Relaxed surfaces of CaNiC2 (Amm2)

Miller indices refer to the conventional cell with roughly a = 3.9 Å, b = 4.5 Å, c = 6.1 Å. A slab's termination, or an adsorbate's site, needn't be the most stable one. Unless it was free, the lattice is the bulk crystal's, which may come from another functional.

A (100) slab (16 C, 8 Ca and 8 Ni atoms), relaxed in r2SCAN:
32
Lattice="4.5169 0 0 0 6.0008 0 0 0 29.7135" pbc="T T F"
Ca 0 5.99 7.827
Ni 2.258 0.694 9.327
Ni 0 3.667 9.334
C 1.597 4.808 9.307
C 2.919 4.808 9.307
C 0.665 1.831 9.372
C 3.852 1.831 9.372
Ca 2.258 2.965 11.123
Ca 0 5.946 11.214
Ni 2.258 0.675 13.018
C 0.664 1.814 13.019
C 3.853 1.814 13.019
Ni 0 3.672 13.022
C 1.595 4.812 13.021
C 2.922 4.812 13.021
Ca 2.258 2.953 14.848
Ca 0 5.953 14.865
Ni 2.258 0.672 16.692
C 0.663 1.812 16.693
C 3.854 1.812 16.693
Ni 0 3.676 16.695
C 1.595 4.814 16.695
C 2.922 4.814 16.695
Ca 2.258 2.946 18.499
Ca 0 5.965 18.59
C 1.593 4.831 20.342
C 2.923 4.831 20.342
Ni 2.258 0.666 20.379
C 0.661 1.808 20.406
C 3.856 1.808 20.406
Ni 0 3.694 20.387
Ca 2.258 2.99 21.887

A (100) slab (8 C, 4 Ca and 4 Ni atoms), relaxed in r2SCAN with the first 8 atoms held:
16
Lattice="3.7554 0 0 -1.039 3.6088 0 0 0 27.8769" pbc="T T F"
C 1.903 0.563 11.183
C 2.701 1.624 11.183
Ni 0.817 2.211 11.183
Ca -1.006 3.584 13.02
C 1.903 0.563 14.857
C 2.701 1.624 14.857
Ni 0.817 2.211 14.857
Ca -1.006 3.584 16.693
Ni 0.751 2.262 7.448
C 1.924 0.565 7.515
C 2.706 1.604 7.515
Ca -1.01 3.587 9.273
C 1.921 0.544 18.588
C 2.725 1.612 18.588
Ni 0.831 2.201 18.604
Ca -0.988 3.57 20.268

A (102) slab (14 C, 7 Ca and 7 Ni atoms), relaxed in r2SCAN with the first 12 atoms held:
28
Lattice="4.5169 0 0 -2.2584 4.743 0 0 0 29.8471" pbc="T T F"
C 1.595 0.675 12.158
C 2.922 0.675 12.158
Ca 0 2.819 12.437
Ni 2.258 4.696 13.042
C -1.595 3.52 14.481
C 1.595 3.52 14.481
Ca 2.258 0.92 14.76
Ni 0 2.798 15.366
C -0.664 1.622 16.805
C 0.664 1.622 16.805
Ca 2.258 3.765 17.084
Ni 2.258 0.899 17.69
C -1.624 4.418 7.632
C 1.624 4.418 7.632
Ca 2.258 1.828 7.778
Ni 0 3.751 8.391
C -0.663 2.538 9.8
C 0.663 2.538 9.8
Ca 2.258 4.696 10.152
Ni 2.258 1.828 10.693
C -0.666 4.504 19.163
C 0.666 4.504 19.163
Ca 0 1.907 19.351
Ni 2.258 3.822 20.073
C 1.606 2.62 21.524
C 2.911 2.62 21.524
Ca 2.258 0.098 21.741
Ni 0 2.1 22.006

A (111) slab (12 C, 6 Ca and 6 Ni atoms), relaxed in r2SCAN with the first 8 atoms held:
24
Lattice="3.7554 0 0 1.039 5.1495 0 0 0 29.0672" pbc="T T F"
Ni 1.899 0.331 12.659
Ca 3.722 2.603 12.967
C 1.054 5.069 13.078
C 1.852 4.326 13.834
Ni 1.899 2.951 15.233
Ca 2.683 0.074 15.541
C 3.77 2.54 15.652
C 0.813 1.796 16.409
Ni 2.942 0.017 7.64
C 2.027 4.909 7.847
Ca 1.018 2.4 7.877
C 2.784 4.114 8.627
Ni 2.938 2.813 10.01
Ca 4.756 5.096 10.431
C 1.03 2.393 10.482
C 1.836 1.679 11.253
Ni 0.889 0.442 17.79
Ca 2.713 2.702 18.149
C 2.741 0.032 18.217
C 4.571 4.47 19.005
Ni 0.919 3.106 20.324
Ca 1.68 0.185 20.834
C 2.742 2.621 20.785
C 3.597 1.76 21.252

A (211) slab (28 C, 14 Ca and 14 Ni atoms), relaxed in r2SCAN with the first 20 atoms held:
56
Lattice="7.5108 0 0 -1.6773 8.0986 0 0 0 26.4782" pbc="T T F"
Ni -0.817 4.47 11.406
Ni 2.938 4.47 11.406
C 1.054 3.947 11.673
C 4.809 3.947 11.673
C 1.852 3.001 12.154
C 5.608 3.001 12.154
Ca 1.006 6.526 12.421
Ca 4.761 6.526 12.421
Ni 1.899 1.254 13.043
Ni 5.654 1.254 13.043
C 0.015 0.731 13.309
C 3.77 0.731 13.309
C -0.864 7.884 13.791
C 2.891 7.884 13.791
Ca -0.033 3.31 14.058
Ca 3.722 3.31 14.058
Ni -0.817 6.136 14.68
Ni 2.938 6.136 14.68
C 1.054 5.613 14.946
C 4.809 5.613 14.946
Ca 7.471 0.125 7.631
Ni 6.717 2.664 8.23
Ni 2.996 2.542 8.259
C 1.015 2.31 8.382
C 4.809 2.33 8.383
C 5.506 1.285 8.822
C 1.75 1.322 8.902
Ca 1.045 4.803 9.239
Ca 4.775 4.772 9.27
Ni 0.23 7.686 9.705
Ni 3.976 7.652 9.65
C 5.842 7.095 9.898
C 2.078 7.145 10.003
C -0.854 6.189 10.444
C 2.892 6.193 10.436
Ca -0.048 1.64 10.843
Ca 3.729 1.606 10.797
C 1.85 4.657 15.405
C 5.603 4.653 15.398
Ca 6.45 0.075 15.714
Ca 2.705 0.126 15.77
Ni 1.911 2.922 16.29
Ni 5.666 2.958 16.354
C 3.773 2.413 16.561
C 0.029 2.489 16.691
C 0.821 1.515 17.144
C 4.551 1.521 17.155
Ca -0.015 5.034 17.328
Ca 3.712 4.981 17.395
Ni -0.761 7.87 17.924
Ni 2.928 7.868 17.952
C 1.034 7.209 18.155
C 4.803 7.282 18.207
C 5.649 6.298 18.336
C 1.893 6.266 18.396
Ca 6.433 1.574 18.793
